Relaxed structures from a DFT study of Ru(CH3CH)Cp(CO)2 adsorbed on Ru(10-11)

They can include metastable forms and reference structures, such as a clean host or a free molecule. Learned potentials proposed many of the starting structures, and made any amorphous part.

A slab (C9H9O2Ru97), relaxed in rev-vdW-DF2 with the first 48 atoms held:
117
Lattice="12.7002 0 0 -2.2867 12.4927 0 0 0 25" pbc="T T F"
Ru -0.196 1.928 6
Ru 6.154 1.928 6
Ru 1.54 4.01 6
Ru 7.89 4.01 6
Ru 3.275 6.092 6
Ru 9.625 6.092 6
Ru -1.339 8.174 6
Ru 5.011 8.174 6
Ru 0.396 10.256 6
Ru 6.746 10.256 6
Ru 2.132 12.338 6
Ru 8.482 12.338 6
Ru 2.401 1.528 6.343
Ru 8.751 1.528 6.343
Ru 4.136 3.61 6.343
Ru 10.486 3.61 6.343
Ru -0.478 5.692 6.343
Ru 5.872 5.692 6.343
Ru 1.257 7.774 6.343
Ru 7.607 7.774 6.343
Ru 2.993 9.856 6.343
Ru 9.343 9.856 6.343
Ru -1.622 11.938 6.343
Ru 4.728 11.938 6.343
Ru 4.419 1.61 8.058
Ru 10.769 1.61 8.058
Ru -0.196 3.692 8.058
Ru 6.154 3.692 8.058
Ru 1.54 5.774 8.058
Ru 7.89 5.774 8.058
Ru 3.275 7.856 8.058
Ru 9.625 7.856 8.058
Ru -1.339 9.939 8.058
Ru 5.011 9.939 8.058
Ru 0.396 12.021 8.058
Ru 6.746 12.021 8.058
Ru 0.665 1.21 8.401
Ru 7.015 1.21 8.401
Ru 2.401 3.292 8.401
Ru 8.751 3.292 8.401
Ru 4.136 5.374 8.401
Ru 10.486 5.374 8.401
Ru -0.478 7.456 8.401
Ru 5.872 7.456 8.401
Ru 1.257 9.539 8.401
Ru 7.607 9.539 8.401
Ru 2.993 11.621 8.401
Ru 9.343 11.621 8.401
Ru 9.029 1.292 10.145
Ru 4.406 3.363 10.146
Ru 10.757 3.38 10.148
Ru 6.154 5.469 10.149
Ru 7.879 7.55 10.149
Ru 1.523 7.553 10.133
Ru 3.257 9.633 10.138
Ru -1.351 11.707 10.147
Ru 5.002 11.714 10.144
Ru 2.676 1.301 10.155
Ru -0.21 5.471 10.153
Ru 9.62 9.63 10.154
Ru 5.273 0.913 10.492
Ru 11.627 0.895 10.479
Ru 0.655 2.994 10.483
Ru 7.003 2.986 10.481
Ru 2.379 5.08 10.485
Ru 8.73 5.065 10.487
Ru 10.495 7.129 10.505
Ru 4.128 7.159 10.47
Ru -0.475 9.2 10.49
Ru 5.863 9.202 10.5
Ru 1.25 11.311 10.48
Ru 7.6 11.307 10.474
Ru 0.966 0.961 12.142
Ru 7.329 0.954 12.142
Ru 2.707 3.018 12.133
Ru 9.06 3.018 12.132
Ru 4.445 5.095 12.107
Ru 10.759 5.091 12.143
Ru 1.562 9.331 12.142
Ru 7.933 9.312 12.144
Ru 3.296 11.385 12.142
Ru 9.647 11.383 12.142
Ru -0.2 7.189 12.188
Ru 6.191 7.268 12.236
Ru 3.523 0.568 12.428
Ru 9.888 0.575 12.426
Ru 11.601 2.624 12.412
Ru 7.077 4.705 12.442
Ru 8.779 6.837 12.429
Ru 10.482 8.928 12.414
Ru 4.136 8.981 12.425
Ru -0.487 10.995 12.419
Ru 5.85 11.008 12.407
Ru 5.285 2.598 12.472
Ru 0.66 4.657 12.518
Ru 2.472 6.837 12.54
C 5.161 4.866 13.962
C -0.157 6.891 14.331
C 6.59 7.442 14.256
O 5.768 3.863 14.409
Ru 4.598 6.673 14.383
C 1.196 7.431 14.416
C -0.043 5.424 14.501
H 7.76 9.281 14.472
C 1.345 5.077 14.601
C 2.135 6.329 14.569
H 7.32 6.688 14.627
H -1.002 7.437 14.762
H 1.404 8.446 14.759
H 6.012 9.479 14.806
H -0.856 4.821 14.907
C 6.859 8.782 14.915
H 1.73 4.158 15.044
H 2.951 6.434 15.366
H 7.089 8.674 15.992
C 5.138 6.691 16.186
O 5.499 6.644 17.287

A slab (C9H9O2Ru97), relaxed in rev-vdW-DF2 with the first 48 atoms held:
117
Lattice="12.7002 0 0 -2.2867 12.4927 0 0 0 25" pbc="T T F"
Ru -0.196 1.928 6
Ru 6.154 1.928 6
Ru 1.54 4.01 6
Ru 7.89 4.01 6
Ru 3.275 6.092 6
Ru 9.625 6.092 6
Ru -1.339 8.174 6
Ru 5.011 8.174 6
Ru 0.396 10.256 6
Ru 6.746 10.256 6
Ru 2.132 12.338 6
Ru 8.482 12.338 6
Ru 2.401 1.528 6.343
Ru 8.751 1.528 6.343
Ru 4.136 3.61 6.343
Ru 10.486 3.61 6.343
Ru -0.478 5.692 6.343
Ru 5.872 5.692 6.343
Ru 1.257 7.774 6.343
Ru 7.607 7.774 6.343
Ru 2.993 9.856 6.343
Ru 9.343 9.856 6.343
Ru -1.622 11.938 6.343
Ru 4.728 11.938 6.343
Ru 4.419 1.61 8.058
Ru 10.769 1.61 8.058
Ru -0.196 3.692 8.058
Ru 6.154 3.692 8.058
Ru 1.54 5.774 8.058
Ru 7.89 5.774 8.058
Ru 3.275 7.856 8.058
Ru 9.625 7.856 8.058
Ru -1.339 9.939 8.058
Ru 5.011 9.939 8.058
Ru 0.396 12.021 8.058
Ru 6.746 12.021 8.058
Ru 0.665 1.21 8.401
Ru 7.015 1.21 8.401
Ru 2.401 3.292 8.401
Ru 8.751 3.292 8.401
Ru 4.136 5.374 8.401
Ru 10.486 5.374 8.401
Ru -0.478 7.456 8.401
Ru 5.872 7.456 8.401
Ru 1.257 9.539 8.401
Ru 7.607 9.539 8.401
Ru 2.993 11.621 8.401
Ru 9.343 11.621 8.401
Ru 2.674 1.291 10.137
Ru 9.025 1.298 10.147
Ru 4.42 3.376 10.148
Ru 10.754 3.388 10.148
Ru -0.202 5.451 10.149
Ru 1.533 7.539 10.119
Ru 3.273 9.635 10.136
Ru -1.343 11.724 10.12
Ru 6.146 5.461 10.152
Ru 7.883 7.549 10.152
Ru 9.62 9.615 10.159
Ru 4.986 11.719 10.156
Ru 5.266 0.895 10.497
Ru 11.636 0.891 10.468
Ru 0.658 2.998 10.482
Ru 7.016 2.981 10.475
Ru 2.388 5.067 10.475
Ru 8.748 5.068 10.482
Ru 4.109 7.148 10.479
Ru 10.509 7.153 10.519
Ru -0.497 9.232 10.514
Ru 5.868 9.225 10.483
Ru 1.245 11.322 10.471
Ru 7.594 11.292 10.468
Ru 0.976 0.99 12.131
Ru 7.318 0.974 12.147
Ru 2.74 3.018 12.132
Ru 9.052 3.039 12.145
Ru 4.444 5.114 12.135
Ru 10.771 5.107 12.147
Ru 6.168 7.196 12.139
Ru 9.607 11.408 12.1
Ru -0.163 7.166 12.202
Ru 1.578 9.305 12.159
Ru 7.879 9.27 12.163
Ru 3.305 11.372 12.184
Ru 9.867 0.594 12.408
Ru 11.611 2.648 12.415
Ru 5.294 2.683 12.428
Ru 0.679 4.673 12.441
Ru 7.004 4.741 12.425
Ru 2.458 6.817 12.425
Ru 8.718 6.776 12.417
Ru 4.174 8.903 12.421
Ru 5.865 11.006 12.412
Ru 3.539 0.624 12.505
Ru 10.457 8.847 12.562
Ru -0.511 11.003 12.588
C 1.185 10.638 13.637
O 1.998 11.579 14.017
C 9.657 11.233 14.179
C -0.006 6.823 14.252
Ru 0.05 8.952 14.267
C 9.363 9.783 14.273
H 1.048 4.872 14.525
H 8.334 9.439 14.487
H 2.144 6.322 14.555
C -1.624 11.388 14.582
H 8.911 11.944 14.579
H -0.976 6.496 14.667
C 1.108 5.971 14.807
H -1.285 12.361 14.949
C 10.471 9.134 14.99
C -1.266 10.174 15.366
H 10.304 8.229 15.576
C 1.163 8.766 15.762
H 1.093 5.929 15.914
H -0.922 10.29 16.399
O 1.854 8.663 16.689

A slab (C9H9O2Ru97), relaxed in rev-vdW-DF2 with the first 48 atoms held:
117
Lattice="12.7002 0 0 -2.2867 12.4927 0 0 0 25" pbc="T T F"
Ru -0.196 1.928 6
Ru 6.154 1.928 6
Ru 1.54 4.01 6
Ru 7.89 4.01 6
Ru 3.275 6.092 6
Ru 9.625 6.092 6
Ru -1.339 8.174 6
Ru 5.011 8.174 6
Ru 0.396 10.256 6
Ru 6.746 10.256 6
Ru 2.132 12.338 6
Ru 8.482 12.338 6
Ru 2.401 1.528 6.343
Ru 8.751 1.528 6.343
Ru 4.136 3.61 6.343
Ru 10.486 3.61 6.343
Ru -0.478 5.692 6.343
Ru 5.872 5.692 6.343
Ru 1.257 7.774 6.343
Ru 7.607 7.774 6.343
Ru 2.993 9.856 6.343
Ru 9.343 9.856 6.343
Ru -1.622 11.938 6.343
Ru 4.728 11.938 6.343
Ru 4.419 1.61 8.058
Ru 10.769 1.61 8.058
Ru -0.196 3.692 8.058
Ru 6.154 3.692 8.058
Ru 1.54 5.774 8.058
Ru 7.89 5.774 8.058
Ru 3.275 7.856 8.058
Ru 9.625 7.856 8.058
Ru -1.339 9.939 8.058
Ru 5.011 9.939 8.058
Ru 0.396 12.021 8.058
Ru 6.746 12.021 8.058
Ru 0.665 1.21 8.401
Ru 7.015 1.21 8.401
Ru 2.401 3.292 8.401
Ru 8.751 3.292 8.401
Ru 4.136 5.374 8.401
Ru 10.486 5.374 8.401
Ru -0.478 7.456 8.401
Ru 5.872 7.456 8.401
Ru 1.257 9.539 8.401
Ru 7.607 9.539 8.401
Ru 2.993 11.621 8.401
Ru 9.343 11.621 8.401
Ru 4.415 3.377 10.147
Ru -0.19 5.468 10.146
Ru 6.148 5.466 10.145
Ru 1.538 7.542 10.14
Ru 7.879 7.55 10.145
Ru 3.273 9.627 10.148
Ru 2.66 1.296 10.16
Ru 9.027 1.3 10.166
Ru 10.776 3.365 10.183
Ru 9.62 9.63 10.157
Ru -1.343 11.704 10.159
Ru 4.998 11.712 10.152
Ru 2.419 5.073 10.447
Ru 5.265 0.89 10.468
Ru 11.609 0.886 10.451
Ru 0.665 2.983 10.477
Ru 7.013 2.978 10.489
Ru 8.763 5.032 10.503
Ru 4.132 7.148 10.472
Ru 10.487 7.132 10.483
Ru -0.484 9.23 10.468
Ru 5.873 9.236 10.478
Ru 1.245 11.31 10.47
Ru 7.609 11.311 10.488
Ru 7.229 0.928 12.145
Ru 2.704 3.034 12.121
Ru 4.43 5.134 12.139
Ru 6.164 7.212 12.144
Ru -0.163 7.265 12.127
Ru 1.572 9.278 12.134
Ru 7.915 9.292 12.145
Ru 3.276 11.358 12.129
Ru 0.982 0.957 12.177
Ru 10.776 5.193 12.192
Ru 9.662 11.34 12.18
Ru 9.042 3.064 12.26
Ru 3.549 0.567 12.422
Ru 5.242 2.686 12.415
Ru 6.98 4.76 12.415
Ru 2.406 6.847 12.413
Ru 8.718 6.841 12.414
Ru 4.13 8.912 12.422
Ru 10.488 8.882 12.433
Ru -0.426 10.949 12.428
Ru 5.851 10.933 12.417
Ru 9.867 0.513 12.521
Ru 0.695 4.782 12.476
Ru 11.689 2.697 12.586
C 11.474 0.967 13.677
C 8.434 1.721 13.828
C -0.788 4.307 13.845
O 12.475 0.155 13.914
H 10.957 4.901 14.129
O 7.285 1.411 14.249
H 1.346 4.755 14.334
Ru 10.147 2.044 14.739
C 0.317 4.549 14.843
H 0.554 3.658 15.44
H 0.15 5.43 15.479
H 8.309 3.596 16.507
H 8.186 0.899 16.604
C 9.095 1.493 16.637
C 11.317 2.107 16.645
C 9.161 2.923 16.58
C 10.533 3.307 16.587
H 10.907 4.326 16.582
C 10.426 0.987 16.681
H -0.298 2.041 16.657
H 8.428 12.432 16.714

A slab (C9H9O2Ru97), relaxed in rev-vdW-DF2 with the first 48 atoms held:
117
Lattice="12.7002 0 0 -2.2867 12.4927 0 0 0 25" pbc="T T F"
Ru -0.196 1.928 6
Ru 6.154 1.928 6
Ru 1.54 4.01 6
Ru 7.89 4.01 6
Ru 3.275 6.092 6
Ru 9.625 6.092 6
Ru -1.339 8.174 6
Ru 5.011 8.174 6
Ru 0.396 10.256 6
Ru 6.746 10.256 6
Ru 2.132 12.338 6
Ru 8.482 12.338 6
Ru 2.401 1.528 6.343
Ru 8.751 1.528 6.343
Ru 4.136 3.61 6.343
Ru 10.486 3.61 6.343
Ru -0.478 5.692 6.343
Ru 5.872 5.692 6.343
Ru 1.257 7.774 6.343
Ru 7.607 7.774 6.343
Ru 2.993 9.856 6.343
Ru 9.343 9.856 6.343
Ru -1.622 11.938 6.343
Ru 4.728 11.938 6.343
Ru 4.419 1.61 8.058
Ru 10.769 1.61 8.058
Ru -0.196 3.692 8.058
Ru 6.154 3.692 8.058
Ru 1.54 5.774 8.058
Ru 7.89 5.774 8.058
Ru 3.275 7.856 8.058
Ru 9.625 7.856 8.058
Ru -1.339 9.939 8.058
Ru 5.011 9.939 8.058
Ru 0.396 12.021 8.058
Ru 6.746 12.021 8.058
Ru 0.665 1.21 8.401
Ru 7.015 1.21 8.401
Ru 2.401 3.292 8.401
Ru 8.751 3.292 8.401
Ru 4.136 5.374 8.401
Ru 10.486 5.374 8.401
Ru -0.478 7.456 8.401
Ru 5.872 7.456 8.401
Ru 1.257 9.539 8.401
Ru 7.607 9.539 8.401
Ru 2.993 11.621 8.401
Ru 9.343 11.621 8.401
Ru -0.201 5.46 10.145
Ru 1.529 7.549 10.134
Ru 7.873 7.529 10.145
Ru 9.639 9.639 10.135
Ru -1.351 11.715 10.146
Ru 4.991 11.698 10.134
Ru 2.683 1.299 10.15
Ru 9.016 1.304 10.153
Ru 4.407 3.381 10.156
Ru 10.763 3.38 10.156
Ru 6.149 5.47 10.158
Ru 3.267 9.629 10.167
Ru 5.285 0.899 10.474
Ru 11.608 0.898 10.485
Ru 0.666 2.983 10.48
Ru 7.015 2.989 10.475
Ru 2.404 5.058 10.488
Ru 8.732 5.077 10.472
Ru 10.469 7.146 10.476
Ru 4.138 7.152 10.521
Ru -0.497 9.222 10.484
Ru 5.836 9.183 10.487
Ru 1.257 11.302 10.475
Ru 7.579 11.316 10.476
Ru 0.973 0.961 12.139
Ru 7.311 0.986 12.134
Ru 2.705 3.027 12.144
Ru 9.063 3.04 12.144
Ru 10.8 5.108 12.131
Ru -0.193 7.194 12.129
Ru 1.512 9.308 12.142
Ru 7.923 9.289 12.072
Ru 3.295 11.374 12.142
Ru 9.662 11.383 12.13
Ru 4.452 5.082 12.168
Ru 6.128 7.184 12.34
Ru 3.549 0.566 12.426
Ru 9.911 0.584 12.434
Ru 5.284 2.634 12.426
Ru 11.628 2.658 12.43
Ru 0.649 4.73 12.423
Ru 7.038 4.696 12.424
Ru 2.322 6.781 12.428
Ru -0.479 11.007 12.421
Ru 8.779 6.748 12.466
Ru 10.543 8.917 12.466
Ru 5.902 11.019 12.501
Ru 4.13 8.924 12.576
C 8.27 8.453 13.851
C 3.613 7.372 14.033
C 4.905 6.618 14.14
H 4.807 5.512 14.303
H 2.625 6.773 14.28
O 9.383 8.057 14.319
Ru 6.507 9.181 14.371
C 6.24 11.419 14.455
H 7.228 11.878 14.687
C 3.732 8.583 14.832
H 2.874 9.19 15.12
H 7.37 0.563 15.242
C 5.679 7.314 15.211
H 4.191 11.517 15.206
C 5.18 11.964 15.387
C 4.915 8.454 15.664
H 6.404 6.778 15.824
C 7.362 9.694 15.954
H 5.456 11.806 16.446
H 4.959 8.873 16.669
O 7.9 10.017 16.926

A slab (C9H9O2Ru97), relaxed in rev-vdW-DF2 with the first 48 atoms held:
117
Lattice="12.7002 0 0 -2.2867 12.4927 0 0 0 25" pbc="T T F"
Ru -0.196 1.928 6
Ru 6.154 1.928 6
Ru 1.54 4.01 6
Ru 7.89 4.01 6
Ru 3.275 6.092 6
Ru 9.625 6.092 6
Ru -1.339 8.174 6
Ru 5.011 8.174 6
Ru 0.396 10.256 6
Ru 6.746 10.256 6
Ru 2.132 12.338 6
Ru 8.482 12.338 6
Ru 2.401 1.528 6.343
Ru 8.751 1.528 6.343
Ru 4.136 3.61 6.343
Ru 10.486 3.61 6.343
Ru -0.478 5.692 6.343
Ru 5.872 5.692 6.343
Ru 1.257 7.774 6.343
Ru 7.607 7.774 6.343
Ru 2.993 9.856 6.343
Ru 9.343 9.856 6.343
Ru -1.622 11.938 6.343
Ru 4.728 11.938 6.343
Ru 4.419 1.61 8.058
Ru 10.769 1.61 8.058
Ru -0.196 3.692 8.058
Ru 6.154 3.692 8.058
Ru 1.54 5.774 8.058
Ru 7.89 5.774 8.058
Ru 3.275 7.856 8.058
Ru 9.625 7.856 8.058
Ru -1.339 9.939 8.058
Ru 5.011 9.939 8.058
Ru 0.396 12.021 8.058
Ru 6.746 12.021 8.058
Ru 0.665 1.21 8.401
Ru 7.015 1.21 8.401
Ru 2.401 3.292 8.401
Ru 8.751 3.292 8.401
Ru 4.136 5.374 8.401
Ru 10.486 5.374 8.401
Ru -0.478 7.456 8.401
Ru 5.872 7.456 8.401
Ru 1.257 9.539 8.401
Ru 7.607 9.539 8.401
Ru 2.993 11.621 8.401
Ru 9.343 11.621 8.401
Ru 2.67 1.292 10.137
Ru 9.019 1.309 10.15
Ru 4.398 3.375 10.144
Ru 10.768 3.385 10.149
Ru -0.205 5.462 10.15
Ru 6.151 5.463 10.148
Ru 1.539 7.537 10.128
Ru 7.884 7.533 10.143
Ru -1.348 11.721 10.129
Ru 3.267 9.627 10.192
Ru 9.62 9.624 10.15
Ru 5.01 11.706 10.165
Ru 5.288 0.878 10.514
Ru 11.62 0.894 10.474
Ru 0.667 2.976 10.476
Ru 6.998 2.974 10.492
Ru 2.397 5.064 10.475
Ru 8.746 5.058 10.477
Ru 4.119 7.145 10.46
Ru 10.481 7.147 10.485
Ru -0.469 9.238 10.485
Ru 5.839 9.227 10.465
Ru 1.28 11.306 10.511
Ru 7.593 11.307 10.462
Ru 0.953 0.961 12.143
Ru 2.684 3.078 12.136
Ru 9.06 3.055 12.142
Ru 4.431 5.143 12.135
Ru 10.795 5.124 12.144
Ru -0.178 7.21 12.134
Ru 6.175 7.19 12.128
Ru 7.921 9.262 12.115
Ru 9.604 11.359 12.122
Ru 7.322 1.001 12.162
Ru 1.551 9.281 12.193
Ru 3.313 11.381 12.287
Ru 9.934 0.618 12.405
Ru 5.265 2.711 12.417
Ru 11.637 2.669 12.423
Ru 7.005 4.745 12.428
Ru 0.66 4.756 12.424
Ru 2.383 6.821 12.411
Ru 8.734 6.812 12.424
Ru 10.46 8.877 12.429
Ru 4.206 8.865 12.522
Ru -0.552 10.943 12.492
Ru 6.024 10.991 12.48
Ru 3.538 0.614 12.575
Ru 1.295 10.809 14.244
C 3.622 1.022 14.403
C 4.478 12.081 14.36
C 4.322 9.704 14.523
C 3.526 10.967 14.452
C -0.761 11.061 14.543
C 5.726 10.108 14.582
C 5.818 11.54 14.552
H 6.493 0.605 14.659
H 11.013 9.081 14.786
H 6.526 9.443 14.905
H -0.89 12.091 14.926
H 6.649 12.127 14.946
H 3.961 8.862 15.128
C 1.156 9.212 15.161
C -1.693 10.099 15.239
H 9.968 10.471 15.224
H 2.788 11.122 15.341
O 3.686 1.332 15.532
O 1.054 8.207 15.742
H -1.409 9.953 16.299

A slab (C9H9O2Ru97), relaxed in rev-vdW-DF2 with the first 48 atoms held:
117
Lattice="12.7002 0 0 -2.2867 12.4927 0 0 0 25" pbc="T T F"
Ru -0.196 1.928 6
Ru 6.154 1.928 6
Ru 1.54 4.01 6
Ru 7.89 4.01 6
Ru 3.275 6.092 6
Ru 9.625 6.092 6
Ru -1.339 8.174 6
Ru 5.011 8.174 6
Ru 0.396 10.256 6
Ru 6.746 10.256 6
Ru 2.132 12.338 6
Ru 8.482 12.338 6
Ru 2.401 1.528 6.343
Ru 8.751 1.528 6.343
Ru 4.136 3.61 6.343
Ru 10.486 3.61 6.343
Ru -0.478 5.692 6.343
Ru 5.872 5.692 6.343
Ru 1.257 7.774 6.343
Ru 7.607 7.774 6.343
Ru 2.993 9.856 6.343
Ru 9.343 9.856 6.343
Ru -1.622 11.938 6.343
Ru 4.728 11.938 6.343
Ru 4.419 1.61 8.058
Ru 10.769 1.61 8.058
Ru -0.196 3.692 8.058
Ru 6.154 3.692 8.058
Ru 1.54 5.774 8.058
Ru 7.89 5.774 8.058
Ru 3.275 7.856 8.058
Ru 9.625 7.856 8.058
Ru -1.339 9.939 8.058
Ru 5.011 9.939 8.058
Ru 0.396 12.021 8.058
Ru 6.746 12.021 8.058
Ru 0.665 1.21 8.401
Ru 7.015 1.21 8.401
Ru 2.401 3.292 8.401
Ru 8.751 3.292 8.401
Ru 4.136 5.374 8.401
Ru 10.486 5.374 8.401
Ru -0.478 7.456 8.401
Ru 5.872 7.456 8.401
Ru 1.257 9.539 8.401
Ru 7.607 9.539 8.401
Ru 2.993 11.621 8.401
Ru 9.343 11.621 8.401
Ru 2.674 1.295 10.149
Ru 10.777 3.388 10.147
Ru -0.19 5.468 10.111
Ru 6.143 5.47 10.128
Ru 1.534 7.548 10.145
Ru 7.863 7.56 10.119
Ru -1.349 11.706 10.146
Ru 9.025 1.276 10.155
Ru 4.407 3.382 10.162
Ru 3.266 9.627 10.15
Ru 9.611 9.626 10.153
Ru 5.003 11.707 10.156
Ru 5.269 0.907 10.481
Ru 11.615 0.904 10.483
Ru 0.65 2.98 10.475
Ru 7.002 2.996 10.491
Ru 2.42 5.052 10.489
Ru 8.734 5.071 10.49
Ru 4.136 7.128 10.489
Ru 10.451 7.127 10.509
Ru -0.496 9.223 10.479
Ru 5.88 9.219 10.489
Ru 1.251 11.307 10.479
Ru 7.6 11.326 10.495
Ru 0.967 0.943 12.139
Ru 7.313 0.93 12.13
Ru 2.66 3.019 12.137
Ru 9.071 3.014 12.113
Ru -0.18 7.205 12.127
Ru 6.217 7.231 12.142
Ru 1.553 9.293 12.144
Ru 7.918 9.299 12.144
Ru 3.291 11.367 12.142
Ru 4.392 5.106 12.187
Ru 10.797 5.127 12.176
Ru 9.649 11.37 12.15
Ru 3.511 0.544 12.417
Ru 11.704 2.661 12.432
Ru 0.657 4.766 12.402
Ru 2.371 6.845 12.41
Ru 4.128 8.904 12.417
Ru 10.494 8.932 12.427
Ru -0.489 10.991 12.422
Ru 5.849 10.969 12.429
Ru 9.905 0.523 12.5
Ru 5.27 2.583 12.518
Ru 7.04 4.71 12.494
Ru 8.803 6.855 12.568
C 9.416 2.72 14.096
Ru 9.235 4.72 14.208
C 4.412 4.785 14.326
C 5.709 5.446 14.367
C 4.662 3.338 14.516
O 9.704 1.633 14.584
C 6.079 3.14 14.607
C 6.756 4.453 14.59
H 5.811 6.5 14.631
C 9.3 6.883 14.563
H 3.524 5.266 14.747
H 10.345 7.207 14.718
H 6.56 2.249 15.012
H 3.923 2.671 14.96
H 7.555 4.663 15.371
C 10.681 4.771 15.408
H 7.376 7.211 15.587
C 8.432 7.501 15.634
H 8.473 8.603 15.555
O 11.593 4.807 16.122
H 8.814 7.237 16.637
